Relaxed structures from a DFT study of interstitial B at the coincidence interface of Si-terminated NiSi2(111) with Ti-terminated TiN(111)

They can include metastable forms and reference structures, such as a clean host or a free molecule. Learned potentials proposed many of the starting structures, and made any amorphous part.

A periodic cell (BN36Ni35Si70Ti48), relaxed in r2SCAN with the first 45 atoms held:
190
Lattice="9.52 3.2978 0 -7.616 6.5957 0 0 0 25.4853" pbc="T T T"
N 3.16 1.16 19.832
N 0.298 1.735 19.925
N 5.089 3.35 19.925
N -3.524 4.99 19.925
N -2.553 2.259 19.969
N 7.909 2.808 19.999
N 2.236 3.923 19.963
N -0.642 4.45 19.999
N -6.387 5.575 19.963
N 4.115 6.116 19.999
N 1.256 6.656 20.042
N -1.602 7.174 19.963
Ti 4.713 1.685 20.968
Ti 1.928 2.243 20.968
Ti -4.779 6.147 20.968
Ti -0.06 0.109 21.111
Ti 3.859 4.474 21.111
Ti -1.936 5.493 21.111
Ti -0.968 2.774 21.222
Ti -3.791 3.374 21.222
Ti 6.621 3.927 21.222
Ti 0.981 4.978 21.207
Ti 2.846 7.258 21.207
Ti -0.061 7.733 21.207
Si 1.123 2.339 23.24
Si 5.199 2.334 23.24
Si -4.46 5.403 23.24
Si 2.999 5.609 23.225
Si -0.523 5.67 23.225
Si 1.291 8.69 23.225
Si -2.553 2.259 23.274
Ni 3.16 1.16 23.7
Ni -0.689 1.115 23.899
Ni -2.493 4.446 23.899
Ni 5.044 4.515 23.899
Ni 1.221 4.475 24.158
Ni 3.162 7.718 24.158
Ni -0.617 7.777 24.158
Si -0.659 3.339 24.746
Si 3.171 3.349 24.654
Si 6.956 3.378 24.746
Si -6.358 6.672 24.654
Si -2.567 6.651 24.654
Si 5.086 6.657 24.746
Si 1.256 6.656 24.872
Si 3.157 1.182 0.645
Si -0.658 1.174 0.752
Si -2.548 4.481 0.753
Si 5.057 4.485 0.754
Si 1.251 4.487 0.905
Si -0.646 7.776 0.903
Si 3.152 7.778 0.902
Ni 3.191 3.36 1.55
Ni -6.361 6.727 1.544
Ni -0.68 3.357 1.594
Ni 6.955 3.415 1.596
Ni -2.596 6.667 1.552
Ni 5.094 6.673 1.594
Ni 1.255 6.684 1.698
Si 1.265 2.304 2.346
Si -4.483 5.59 2.344
Si -2.558 2.285 2.405
Si 5.066 2.273 2.353
Si -0.674 5.576 2.352
Si 3.179 5.571 2.362
Si 1.258 8.909 2.36
Si -0.667 3.394 3.92
Si 3.181 3.395 3.893
Si 6.959 3.416 3.925
Si -6.367 6.74 3.887
Si -2.584 6.694 3.894
Si 5.07 6.702 3.92
Si 1.254 6.709 3.968
Ni -2.563 2.303 4.747
Ni 1.264 2.349 4.675
Ni 5.078 2.288 4.689
Ni -4.505 5.609 4.671
Ni -0.664 5.605 4.664
Ni 3.167 5.603 4.683
Ni 1.26 8.923 4.679
Si -2.581 4.537 5.425
Si -0.622 1.22 5.458
Si 3.149 1.218 5.473
Si 1.252 4.532 5.481
Si 5.041 4.488 5.477
Si -0.636 7.803 5.471
Si 3.14 7.804 5.494
Si -2.568 2.324 7.048
Si 1.278 2.342 7.025
Si 5.042 2.317 7.04
Si -0.656 5.647 7.002
Si 3.136 5.618 7.03
Si -4.499 5.66 7.024
Si 1.272 8.926 7.023
Ni -2.564 4.585 7.694
Ni -0.608 1.207 7.752
Ni 3.144 1.245 7.763
Ni 5 4.522 7.785
Ni 1.249 4.56 7.807
Ni -0.631 7.812 7.787
Ni 3.121 7.821 7.831
Si -0.654 3.415 8.446
Si 6.944 3.445 8.46
Si 5.067 6.757 8.498
Si 1.227 6.718 8.666
Si -2.61 6.814 8.686
Si 3.108 3.362 8.751
Si -6.279 6.753 8.753
Si -2.501 4.575 9.935
Si -0.642 1.186 10.07
Si 4.961 4.578 10.111
Si -0.635 7.874 10.13
Si 1.221 4.539 10.167
Si 3.073 7.84 10.161
Ni -0.728 3.404 10.675
Ni 6.913 3.521 10.677
Ni 5.117 6.775 10.748
Ni 1.204 6.719 11.026
Ni -2.42 6.857 11.025
Ni 3.03 3.523 11.138
Ni -6.47 6.627 11.133
Si -2.55 2.316 11.637
Si 3.15 1.17 11.706
Si 0.918 2.318 11.663
Si 5.142 2.664 11.698
Si -0.649 5.494 11.679
Si 3.255 5.815 11.739
Si 1.012 8.988 11.686
B -5.523 4.805 12.038
Si -3.549 5.2 11.954
Ti -0.941 2.857 13.699
Ti 6.662 3.865 13.679
Ti 0.977 5.03 13.742
Ti 5.625 6.66 13.704
Ti -0.006 7.694 13.749
Ti 0.003 0.079 13.824
Ti 3.802 4.419 13.818
Ti -4.827 6.093 13.839
Ti 2.805 7.208 13.819
Ti 4.729 1.64 13.878
Ti 1.933 2.251 13.87
Ti -1.937 5.562 13.872
N -1.287 1.177 14.895
N 6.357 2.24 14.937
N -2.254 3.889 14.931
N 5.398 4.987 14.91
N 1.562 0.622 15.007
N 3.51 2.791 15.005
N 0.626 3.381 14.952
N -5.113 4.435 15.014
N 2.542 5.541 14.984
N -0.294 6.086 14.988
N -3.216 6.615 15.035
N 1.542 8.314 14.97
Ti -2.548 2.245 16.139
Ti 3.153 1.151 16.212
Ti 0.28 1.721 16.176
Ti 7.907 2.809 16.165
Ti 5.087 3.353 16.179
Ti 2.215 3.908 16.197
Ti -0.635 4.445 16.18
Ti -3.508 4.98 16.207
Ti -6.384 5.556 16.208
Ti 4.116 6.09 16.192
Ti 1.26 6.653 16.208
Ti -1.583 7.195 16.198
N 4.767 1.707 17.448
N 1.875 2.267 17.449
N -0.042 0.057 17.456
N -0.978 2.806 17.455
N -3.816 3.341 17.463
N 6.655 3.913 17.457
N 3.806 4.47 17.459
N 0.945 5.01 17.47
N -1.9 5.533 17.459
N -4.782 6.083 17.456
N 2.835 7.2 17.474
N -0.007 7.749 17.467
Ti 1.556 0.604 18.685
Ti -1.285 1.156 18.738
Ti 6.363 2.26 18.735
Ti 3.482 2.825 18.687
Ti 0.606 3.378 18.733
Ti -2.231 3.902 18.745
Ti -5.107 4.43 18.738
Ti 5.38 5.009 18.742
Ti -3.173 6.643 18.689
Ti 2.519 5.563 18.773
Ti -0.323 6.104 18.769
Ti 1.565 8.295 18.773

A periodic cell (BN36Ni35Si70Ti48), relaxed in r2SCAN with the first 45 atoms held:
190
Lattice="9.52 3.2978 0 -7.616 6.5957 0 0 0 25.4853" pbc="T T T"
N 3.16 1.16 19.832
N 0.298 1.735 19.925
N 5.089 3.35 19.925
N -3.524 4.99 19.925
N -2.553 2.259 19.969
N 7.909 2.808 19.999
N 2.236 3.923 19.963
N -0.642 4.45 19.999
N -6.387 5.575 19.963
N 4.115 6.116 19.999
N 1.256 6.656 20.042
N -1.602 7.174 19.963
Ti 4.713 1.685 20.968
Ti 1.928 2.243 20.968
Ti -4.779 6.147 20.968
Ti -0.06 0.109 21.111
Ti 3.859 4.474 21.111
Ti -1.936 5.493 21.111
Ti -0.968 2.774 21.222
Ti -3.791 3.374 21.222
Ti 6.621 3.927 21.222
Ti 0.981 4.978 21.207
Ti 2.846 7.258 21.207
Ti -0.061 7.733 21.207
Si 1.123 2.339 23.24
Si 5.199 2.334 23.24
Si -4.46 5.403 23.24
Si 2.999 5.609 23.225
Si -0.523 5.67 23.225
Si 1.291 8.69 23.225
Si -2.553 2.259 23.274
Ni 3.16 1.16 23.7
Ni -0.689 1.115 23.899
Ni -2.493 4.446 23.899
Ni 5.044 4.515 23.899
Ni 1.221 4.475 24.158
Ni 3.162 7.718 24.158
Ni -0.617 7.777 24.158
Si -0.659 3.339 24.746
Si 3.171 3.349 24.654
Si 6.956 3.378 24.746
Si -6.358 6.672 24.654
Si -2.567 6.651 24.654
Si 5.086 6.657 24.746
Si 1.256 6.656 24.872
Si 3.195 1.133 0.645
Si -0.617 1.128 0.751
Si -2.509 4.43 0.753
Si 5.096 4.439 0.75
Si 1.301 4.432 0.9
Si -0.603 7.721 0.904
Si 3.196 7.723 0.902
Ni -6.314 6.669 1.546
Ni -0.626 3.304 1.589
Ni 3.244 3.296 1.552
Ni 7.001 3.358 1.589
Ni -2.548 6.603 1.552
Ni 5.141 6.615 1.593
Ni 1.308 6.619 1.694
Si 1.319 2.239 2.344
Si -4.429 5.524 2.344
Si 1.309 8.841 2.35
Si -2.499 2.221 2.392
Si 5.127 2.198 2.353
Si -0.616 5.51 2.357
Si 3.232 5.501 2.361
Si -0.567 3.291 3.913
Si 3.282 3.271 3.895
Si 7.051 3.304 3.911
Si -6.279 6.626 3.885
Si -2.493 6.571 3.892
Si 5.161 6.588 3.919
Si 1.353 6.586 3.963
Ni 5.194 2.146 4.689
Ni -2.455 2.192 4.723
Ni 1.363 2.229 4.674
Ni -4.416 5.484 4.675
Ni -0.557 5.49 4.675
Ni 3.27 5.468 4.681
Ni 1.349 8.797 4.661
Si -0.521 1.087 5.429
Si 5.164 4.348 5.447
Si -2.472 4.416 5.419
Si 1.36 4.401 5.491
Si -4.357 7.683 5.462
Si -0.516 7.666 5.51
Si 3.233 7.665 5.482
Si 5.214 2.113 7.043
Si -2.413 2.163 7.017
Si 1.421 2.169 7.025
Si 3.289 5.425 7.026
Si -4.359 5.485 7.02
Si -0.506 5.478 7.019
Si 1.4 8.741 7.005
Ni -0.474 1.024 7.705
Ni 5.193 4.316 7.735
Ni -2.417 4.423 7.689
Ni -4.314 7.661 7.749
Ni 1.406 4.373 7.827
Ni 3.246 7.628 7.81
Ni -0.452 7.612 7.867
Si -0.537 3.232 8.42
Si 5.23 6.564 8.398
Si 7.112 3.243 8.485
Si 3.3 3.181 8.721
Si -6.134 6.566 8.681
Si -2.462 6.627 8.703
Si 1.421 6.49 8.769
Si -0.486 0.973 9.982
Si 5.265 4.331 10.045
Si -2.356 4.449 10.003
Si 1.375 4.232 10.181
Si -0.42 7.563 10.23
Si 3.31 7.596 10.155
Ni -0.593 3.182 10.64
Ni 5.359 6.563 10.595
Ni 7.197 3.235 10.739
Ni -6.225 6.404 11.038
Ni 3.386 3.377 11.066
Ni -2.298 6.591 11.065
Ni 1.473 6.36 11.235
Si -2.412 2.127 11.612
Si 5.405 2.343 11.639
Si -4.069 5.231 11.682
Si -0.534 5.194 11.736
Si -4.394 7.695 11.73
Si 1.384 8.667 11.671
Si 0.771 1.888 11.801
Si 3.776 5.747 11.8
B 2.19 4.505 12.187
Ti 5.615 6.636 13.643
Ti -0.945 2.86 13.684
Ti 6.647 3.875 13.725
Ti -0.026 7.746 13.735
Ti 0.008 0.094 13.807
Ti 1.941 2.349 13.83
Ti -1.961 5.571 13.819
Ti 2.761 7.23 13.773
Ti 4.712 1.692 13.888
Ti 3.752 4.451 13.868
Ti 0.921 5.07 13.891
Ti -4.834 6.136 13.863
N -1.293 1.188 14.903
N -2.266 3.909 14.897
N -5.125 4.44 14.939
N 5.394 5.01 14.93
N 1.549 0.662 14.996
N 6.338 2.258 14.974
N 3.498 2.819 15.039
N 0.607 3.394 14.971
N 2.526 5.595 15.022
N -0.381 6.141 15.002
N -3.233 6.641 15
N 1.528 8.317 14.98
Ti -2.555 2.279 16.132
Ti 3.14 1.165 16.207
Ti 0.278 1.734 16.178
Ti 7.902 2.823 16.173
Ti 5.079 3.377 16.196
Ti 2.202 3.929 16.228
Ti -0.667 4.463 16.191
Ti -3.525 4.992 16.172
Ti -6.385 5.57 16.192
Ti 4.113 6.127 16.189
Ti 1.233 6.672 16.229
Ti -1.613 7.208 16.203
N -4.789 6.09 17.443
N -0.044 0.065 17.453
N 4.751 1.722 17.453
N 1.866 2.276 17.455
N -0.983 2.815 17.457
N -3.819 3.356 17.457
N 6.651 3.928 17.457
N 3.798 4.489 17.468
N 0.93 5.023 17.481
N -1.919 5.544 17.458
N 2.828 7.214 17.471
N -0.021 7.762 17.474
Ti 1.552 0.608 18.685
Ti -1.289 1.162 18.74
Ti 6.359 2.264 18.738
Ti 3.478 2.829 18.689
Ti 0.6 3.386 18.738
Ti -2.236 3.908 18.739
Ti -5.108 4.436 18.736
Ti 5.377 5.014 18.743
Ti -3.18 6.646 18.687
Ti 2.518 5.571 18.779
Ti -0.326 6.11 18.774
Ti 1.565 8.302 18.772

A periodic cell (BN36Ni35Si70Ti48), relaxed in r2SCAN with the first 45 atoms held:
190
Lattice="9.52 3.2978 0 -7.616 6.5957 0 0 0 25.4853" pbc="T T T"
N 3.16 1.16 19.832
N 0.298 1.735 19.925
N 5.089 3.35 19.925
N -3.524 4.99 19.925
N -2.553 2.259 19.969
N 7.909 2.808 19.999
N 2.236 3.923 19.963
N -0.642 4.45 19.999
N -6.387 5.575 19.963
N 4.115 6.116 19.999
N 1.256 6.656 20.042
N -1.602 7.174 19.963
Ti 4.713 1.685 20.968
Ti 1.928 2.243 20.968
Ti -4.779 6.147 20.968
Ti -0.06 0.109 21.111
Ti 3.859 4.474 21.111
Ti -1.936 5.493 21.111
Ti -0.968 2.774 21.222
Ti -3.791 3.374 21.222
Ti 6.621 3.927 21.222
Ti 0.981 4.978 21.207
Ti 2.846 7.258 21.207
Ti -0.061 7.733 21.207
Si 1.123 2.339 23.24
Si 5.199 2.334 23.24
Si -4.46 5.403 23.24
Si 2.999 5.609 23.225
Si -0.523 5.67 23.225
Si 1.291 8.69 23.225
Si -2.553 2.259 23.274
Ni 3.16 1.16 23.7
Ni -0.689 1.115 23.899
Ni -2.493 4.446 23.899
Ni 5.044 4.515 23.899
Ni 1.221 4.475 24.158
Ni 3.162 7.718 24.158
Ni -0.617 7.777 24.158
Si -0.659 3.339 24.746
Si 3.171 3.349 24.654
Si 6.956 3.378 24.746
Si -6.358 6.672 24.654
Si -2.567 6.651 24.654
Si 5.086 6.657 24.746
Si 1.256 6.656 24.872
Si 3.158 1.16 0.634
Si -0.654 1.151 0.745
Si -2.545 4.459 0.744
Si 5.056 4.465 0.744
Si 1.246 4.467 0.897
Si 3.154 7.745 0.896
Si -0.639 7.759 0.896
Ni 3.182 3.335 1.522
Ni -2.586 6.647 1.522
Ni -6.354 6.689 1.522
Ni -0.679 3.33 1.588
Ni 6.956 3.399 1.589
Ni 5.101 6.646 1.587
Ni 1.254 6.657 1.702
Si 5.06 2.248 2.311
Si 1.265 2.262 2.312
Si -0.678 5.544 2.341
Si 3.184 5.537 2.34
Si -4.465 5.564 2.311
Si 1.259 8.886 2.341
Si -2.554 2.259 2.409
Si -0.664 3.337 3.907
Si 3.167 3.347 3.853
Si 6.955 3.381 3.908
Si -6.356 6.669 3.854
Si -2.568 6.654 3.854
Si 5.088 6.654 3.906
Si 1.254 6.656 3.968
Ni 1.264 2.257 4.62
Ni 5.055 2.251 4.62
Ni -4.461 5.566 4.62
Ni -0.673 5.541 4.655
Ni 3.183 5.544 4.654
Ni 1.252 8.883 4.655
Ni -2.555 2.26 4.761
Si 3.158 1.159 5.441
Si 1.259 4.44 5.395
Si -0.667 7.76 5.395
Si 3.171 7.767 5.395
Si -0.618 1.171 5.458
Si 5.055 4.424 5.458
Si -2.579 4.48 5.459
Si 1.28 2.232 6.97
Si 5.024 2.251 6.971
Si 3.173 5.532 6.98
Si -4.447 5.594 6.971
Si -0.68 5.557 6.982
Si 1.268 8.882 6.982
Si -2.555 2.26 7.067
Ni 3.158 1.16 7.74
Ni 1.264 4.422 7.672
Ni -0.687 7.766 7.673
Ni 3.185 7.783 7.672
Ni -0.604 1.149 7.77
Ni 5.027 4.424 7.77
Ni -2.567 4.505 7.771
Si 1.254 6.657 8.27
Si -0.644 3.367 8.482
Si 6.967 3.351 8.48
Si 5.053 6.66 8.481
Si 3.126 3.263 8.707
Si -6.265 6.679 8.706
Si -2.623 6.731 8.707
Si 1.256 4.408 10.01
Si -0.698 7.779 10.011
Si 3.199 7.786 10.01
Si -0.593 1.136 10.093
Si 5.009 4.42 10.093
Si -2.564 4.522 10.094
Ni 1.253 6.658 10.418
Ni -0.703 3.411 10.735
Ni 7.034 3.38 10.734
Ni 5.043 6.587 10.735
Ni 3.04 3.43 11.123
Ni -6.367 6.522 11.121
Ni -2.437 6.723 11.123
Si -2.555 2.262 11.648
Si -0.472 5.591 11.646
Si 3.041 5.698 11.646
Si 1.187 8.687 11.645
Si 0.907 2.222 11.696
Si 5.2 2.579 11.696
Si -4.256 5.277 11.695
Si 3.157 1.161 11.776
B 1.253 6.658 12.359
Ti -0.928 2.843 13.717
Ti -3.871 3.376 13.717
Ti 6.659 3.859 13.716
Ti 0.016 0.088 13.795
Ti 3.801 4.42 13.795
Ti 0.935 5.034 13.849
Ti -1.954 5.57 13.794
Ti 2.822 7.19 13.85
Ti 4.731 1.671 13.9
Ti 1.932 2.268 13.899
Ti -4.801 6.141 13.9
Ti 0.012 7.747 13.851
N -1.282 1.176 14.903
N -2.25 3.901 14.903
N 5.394 4.999 14.904
N 1.549 0.632 15.027
N 6.336 2.266 14.988
N 3.506 2.819 15.027
N 0.614 3.359 14.988
N -5.088 4.453 14.989
N 2.54 5.557 15
N -0.339 6.094 15
N -3.193 6.626 15.027
N 1.566 8.319 15
Ti -2.553 2.26 16.133
Ti 3.159 1.161 16.223
Ti 0.28 1.722 16.189
Ti 7.913 2.823 16.192
Ti 5.085 3.373 16.189
Ti 2.212 3.917 16.22
Ti -0.658 4.446 16.192
Ti -3.503 4.982 16.189
Ti -6.371 5.557 16.22
Ti 4.126 6.105 16.192
Ti 1.255 6.657 16.248
Ti -1.595 7.198 16.22
N -0.038 0.057 17.468
N 4.764 1.718 17.459
N 1.874 2.271 17.459
N -0.981 2.806 17.465
N -3.812 3.348 17.465
N 6.655 3.922 17.465
N 3.803 4.481 17.468
N 0.938 5.011 17.482
N -1.902 5.538 17.468
N -4.775 6.087 17.459
N 2.839 7.204 17.483
N -0.01 7.754 17.482
Ti 1.554 0.606 18.69
Ti -1.286 1.158 18.743
Ti 6.362 2.261 18.741
Ti 3.482 2.827 18.691
Ti 0.606 3.383 18.741
Ti -2.232 3.905 18.743
Ti -5.104 4.432 18.741
Ti 5.381 5.012 18.743
Ti -3.174 6.643 18.691
Ti 2.521 5.567 18.779
Ti -0.321 6.106 18.779
Ti 1.566 8.297 18.779

A periodic cell (N36Ni35Si70Ti48), relaxed in r2SCAN with the first 45 atoms held:
189
Lattice="9.52 3.2978 0 -7.616 6.5957 0 0 0 25.4853" pbc="T T T"
N 3.16 1.16 19.832
N 0.298 1.735 19.925
N 5.089 3.35 19.925
N -3.524 4.99 19.925
N -2.553 2.259 19.969
N 7.909 2.808 19.999
N 2.236 3.923 19.963
N -0.642 4.45 19.999
N -6.387 5.575 19.963
N 4.115 6.116 19.999
N 1.256 6.656 20.042
N -1.602 7.174 19.963
Ti 4.713 1.685 20.968
Ti 1.928 2.243 20.968
Ti -4.779 6.147 20.968
Ti -0.06 0.109 21.111
Ti 3.859 4.474 21.111
Ti -1.936 5.493 21.111
Ti -0.968 2.774 21.222
Ti -3.791 3.374 21.222
Ti 6.621 3.927 21.222
Ti 0.981 4.978 21.207
Ti 2.846 7.258 21.207
Ti -0.061 7.733 21.207
Si 1.123 2.339 23.24
Si 5.199 2.334 23.24
Si -4.46 5.403 23.24
Si 2.999 5.609 23.225
Si -0.523 5.67 23.225
Si 1.291 8.69 23.225
Si -2.553 2.259 23.274
Ni 3.16 1.16 23.7
Ni -0.689 1.115 23.899
Ni -2.493 4.446 23.899
Ni 5.044 4.515 23.899
Ni 1.221 4.475 24.158
Ni 3.162 7.718 24.158
Ni -0.617 7.777 24.158
Si -0.659 3.339 24.746
Si 3.171 3.349 24.654
Si 6.956 3.378 24.746
Si -6.358 6.672 24.654
Si -2.567 6.651 24.654
Si 5.086 6.657 24.746
Si 1.256 6.656 24.872
Si 3.159 1.16 0.649
Si -0.653 1.153 0.756
Si -2.545 4.457 0.755
Si 5.059 4.465 0.755
Si 1.255 4.463 0.907
Si -0.644 7.753 0.907
Si 3.154 7.753 0.907
Ni -0.675 3.333 1.6
Ni 3.195 3.332 1.553
Ni 6.958 3.393 1.601
Ni -2.593 6.638 1.554
Ni 5.097 6.647 1.599
Ni -6.356 6.7 1.555
Ni 1.255 6.656 1.706
Si 5.071 2.24 2.356
Si -2.553 2.259 2.417
Si 1.268 2.275 2.356
Si -0.672 5.546 2.368
Si 3.181 5.54 2.368
Si -4.477 5.559 2.356
Si 1.259 8.88 2.368
Si -0.659 3.347 3.931
Si 3.188 3.342 3.899
Si 6.964 3.371 3.932
Si -2.58 6.638 3.9
Si -6.362 6.688 3.901
Si 5.077 6.651 3.931
Si 1.255 6.655 3.98
Ni 5.087 2.226 4.689
Ni 1.271 2.296 4.689
Ni 3.172 5.545 4.69
Ni -4.497 5.551 4.689
Ni -0.665 5.55 4.69
Ni 1.258 8.87 4.69
Ni -2.553 2.259 4.766
Si -0.615 1.166 5.473
Si 3.159 1.159 5.48
Si 5.052 4.424 5.474
Si -2.575 4.483 5.474
Si 1.256 4.477 5.5
Si -0.632 7.744 5.5
Si 3.142 7.745 5.5
Si 5.059 2.222 7.044
Si 1.287 2.274 7.044
Si 3.149 5.541 7.037
Si -4.487 5.577 7.044
Si -0.657 5.573 7.037
Si 1.273 8.853 7.038
Si -2.554 2.259 7.072
Ni -0.596 1.14 7.769
Ni 3.158 1.159 7.769
Ni 5.019 4.42 7.77
Ni -2.562 4.514 7.771
Ni 1.261 4.492 7.83
Ni -0.623 7.732 7.83
Ni 3.126 7.743 7.83
Si -0.654 3.354 8.486
Si 6.965 3.364 8.485
Si 5.069 6.654 8.486
Si 3.124 3.27 8.736
Si -6.269 6.67 8.735
Si -2.613 6.73 8.736
Si 1.254 6.656 8.698
Si -0.6 1.13 10.084
Si 5.012 4.429 10.085
Si -2.554 4.515 10.085
Si 1.25 4.469 10.187
Si 3.149 7.745 10.186
Si -0.636 7.753 10.186
Ni -0.714 3.356 10.714
Ni 6.997 3.415 10.714
Ni 5.096 6.601 10.714
Ni 3.071 3.405 11.107
Ni -6.359 6.557 11.106
Ni -2.469 6.708 11.107
Ni 1.255 6.656 11.081
Si -2.554 2.26 11.648
Si 0.922 2.233 11.693
Si 5.207 2.558 11.693
Si -4.271 5.282 11.692
Si -0.633 5.456 11.679
Si 3.238 5.622 11.68
Si 1.159 8.89 11.678
Si 3.159 1.159 11.777
Ti -0.934 2.857 13.698
Ti -3.88 3.363 13.698
Ti 6.674 3.856 13.698
Ti 0.972 5.044 13.728
Ti 2.794 7.219 13.73
Ti -0.001 7.709 13.727
Ti 0.013 0.081 13.824
Ti 3.796 4.425 13.825
Ti -1.949 5.572 13.824
Ti 4.733 1.663 13.897
Ti 1.938 2.273 13.896
Ti -4.81 6.143 13.896
N -1.282 1.182 14.898
N -2.256 3.899 14.898
N 5.398 4.995 14.899
N 1.554 0.642 15.026
N 6.358 2.244 14.954
N 3.512 2.809 15.026
N 0.621 3.389 14.954
N -5.119 4.444 14.954
N 2.536 5.575 14.961
N -0.323 6.088 14.961
N -3.206 6.625 15.026
N 1.551 8.307 14.96
Ti -2.553 2.26 16.128
Ti 3.159 1.161 16.223
Ti 0.28 1.723 16.186
Ti 7.91 2.811 16.164
Ti 5.086 3.372 16.187
Ti 2.208 3.924 16.198
Ti -0.648 4.45 16.165
Ti -3.505 4.981 16.186
Ti -6.375 5.551 16.198
Ti 4.117 6.113 16.165
Ti 1.255 6.657 16.192
Ti -1.588 7.198 16.197
N -0.04 0.058 17.455
N 4.77 1.714 17.452
N 1.874 2.277 17.451
N -0.98 2.812 17.454
N -3.818 3.345 17.454
N 6.66 3.919 17.455
N 3.804 4.481 17.455
N 0.939 5.018 17.464
N -1.903 5.537 17.455
N -4.782 6.084 17.452
N 2.833 7.203 17.464
N -0.006 7.75 17.464
Ti 1.554 0.607 18.687
Ti -1.286 1.159 18.739
Ti 6.364 2.26 18.734
Ti 3.483 2.827 18.688
Ti 0.605 3.385 18.734
Ti -2.232 3.905 18.739
Ti -5.106 4.431 18.734
Ti 5.381 5.011 18.739
Ti -3.174 6.642 18.687
Ti 2.521 5.566 18.767
Ti -0.321 6.106 18.767
Ti 1.567 8.297 18.767
